Relaxed structures: In0.3125Ga0.6875As/In0.375Al0.3125Ga0.3125As on In0.25Al0.75As(001)

Each layer is strained to the substrate's lattice, and an alloy is one quasirandom cell.

Bulk In0.375Al0.3125Ga0.3125As, strained in its (001) plane (5 Al, 16 As, 5 Ga and 6 In atoms), relaxed in r2SCAN+rVV10:
32
Lattice="8.1614 0 0 0 8.1614 0 0 0 11.7113" pbc="T T T"
Al 4.08 4.132 0.738
Al 0.002 4.153 0.721
Ga 4.077 8.083 0.743
In 8.161 8.093 0.727
As 2.049 4.192 2.109
As 6.114 4.197 2.106
As 2.131 8.059 2.223
As 6.025 8.06 2.222
In 2.076 2.078 3.659
In 6.083 2.08 3.659
Ga 2.078 6.088 3.657
Al 6.092 6.09 3.651
As 0.001 6.028 4.988
As 4.086 6.1 5.102
As 0.001 2.142 5.213
As 4.078 2.041 5.321
Ga 4.079 4.137 6.595
Al 0.002 4.155 6.576
In -0.001 8.097 6.583
Ga 4.076 8.089 6.598
As 2.048 4.189 7.97
As 6.115 4.195 7.967
As 2.131 8.06 8.077
As 6.025 8.061 8.075
In 2.079 2.074 9.517
In 6.081 2.077 9.516
Ga 2.08 6.09 9.51
Al 6.088 6.094 9.505
As 0 6.024 10.84
As 4.085 6.095 10.959
As 0 2.139 11.069
As 4.078 2.036 11.184

A superlattice of the two layers (8 Al, 48 As, 22 Ga and 18 In atoms), relaxed in r2SCAN:
96
Lattice="8.1614 0 0 0 8.1614 0 0 0 34.9947" pbc="T T T"
In 0.029 4.143 0.77
Ga 4.046 4.141 0.82
In 0.037 8.097 0.76
In 4.047 8.106 0.77
As 6.037 4.197 2.231
As 6.127 8.051 2.301
As 2.116 4.104 2.351
As 2.039 8.151 2.423
In 6.111 2.059 3.718
Ga 6.108 6.108 3.736
Ga 2.053 2.058 3.764
Ga 2.053 6.113 3.784
As 8.138 6.108 5.133
As 0.08 2.05 5.221
As 4.001 2.042 5.238
As 4.105 6.122 5.151
Ga 4.085 4.11 6.561
Ga 8.156 4.107 6.561
Ga 4.085 8.133 6.565
Ga 8.156 8.131 6.564
As 2.041 4.178 7.9
As 2.051 8.062 7.92
As 6.108 0.003 7.982
As 6.119 4.078 7.962
In 2.056 2.051 9.387
Ga 6.104 2.055 9.382
Ga 2.054 6.107 9.365
Ga 6.108 6.108 9.37
As 0.012 6.119 10.709
As 8.061 2.035 10.821
As 4.068 6.044 10.781
As 4.178 2.124 10.894
Ga 4.086 4.117 12.309
In 0.007 4.113 12.358
In 0.006 8.122 12.362
In 4.082 8.13 12.355
As 2.163 4.072 13.847
As 6.007 4.186 13.801
As 6.123 8.059 13.936
As 2.047 0.013 13.978
Ga 2.09 2.076 15.328
In 6.087 2.08 15.333
Ga 2.08 6.089 15.278
Ga 6.08 6.083 15.319
As 0.01 5.995 16.614
As 4.069 6.113 16.739
As 0.107 2.156 16.758
As 3.987 2.031 16.88
In 0.019 8.108 18.143
Al 0.027 4.128 18.183
Al 4.061 4.118 18.175
Ga 4.054 8.104 18.198
As 6.111 4.172 19.522
As 2.057 4.19 19.573
As 6.034 8.077 19.632
As 2.12 8.063 19.679
Al 6.093 6.09 21.048
In 2.077 2.078 21.111
In 6.085 2.077 21.097
Ga 2.078 6.092 21.101
As 8.15 6.025 22.406
As 4.097 6.104 22.52
As 8.159 2.141 22.649
As 4.083 2.04 22.755
Ga 4.083 4.142 24.015
Al 8.159 4.157 23.995
Ga 4.082 8.087 24.021
In 8.155 8.09 24.003
As 2.045 4.191 25.381
As 6.118 4.199 25.384
As 2.13 8.06 25.488
As 6.025 8.061 25.495
In 2.076 2.075 26.927
In 6.084 2.08 26.924
Ga 2.078 6.092 26.917
Al 6.091 6.095 26.916
As 8.161 6.034 28.247
As 4.087 6.088 28.354
As 8.16 2.126 28.479
As 4.081 2.041 28.583
Al 4.083 4.134 29.85
Al 8.158 4.152 29.814
Ga 4.081 8.079 29.832
In 8.153 8.087 29.868
As 2.035 4.192 31.191
As 6.125 4.208 31.21
As 2.156 8.059 31.321
As 5.997 8.051 31.343
In 2.083 2.087 32.739
Ga 2.08 6.08 32.737
In 6.075 2.09 32.751
Al 6.082 6.082 32.777
As 0.019 6.116 34.064
As 4.057 6.002 34.205
As 0.005 2.042 34.265
As 4.071 2.161 34.405
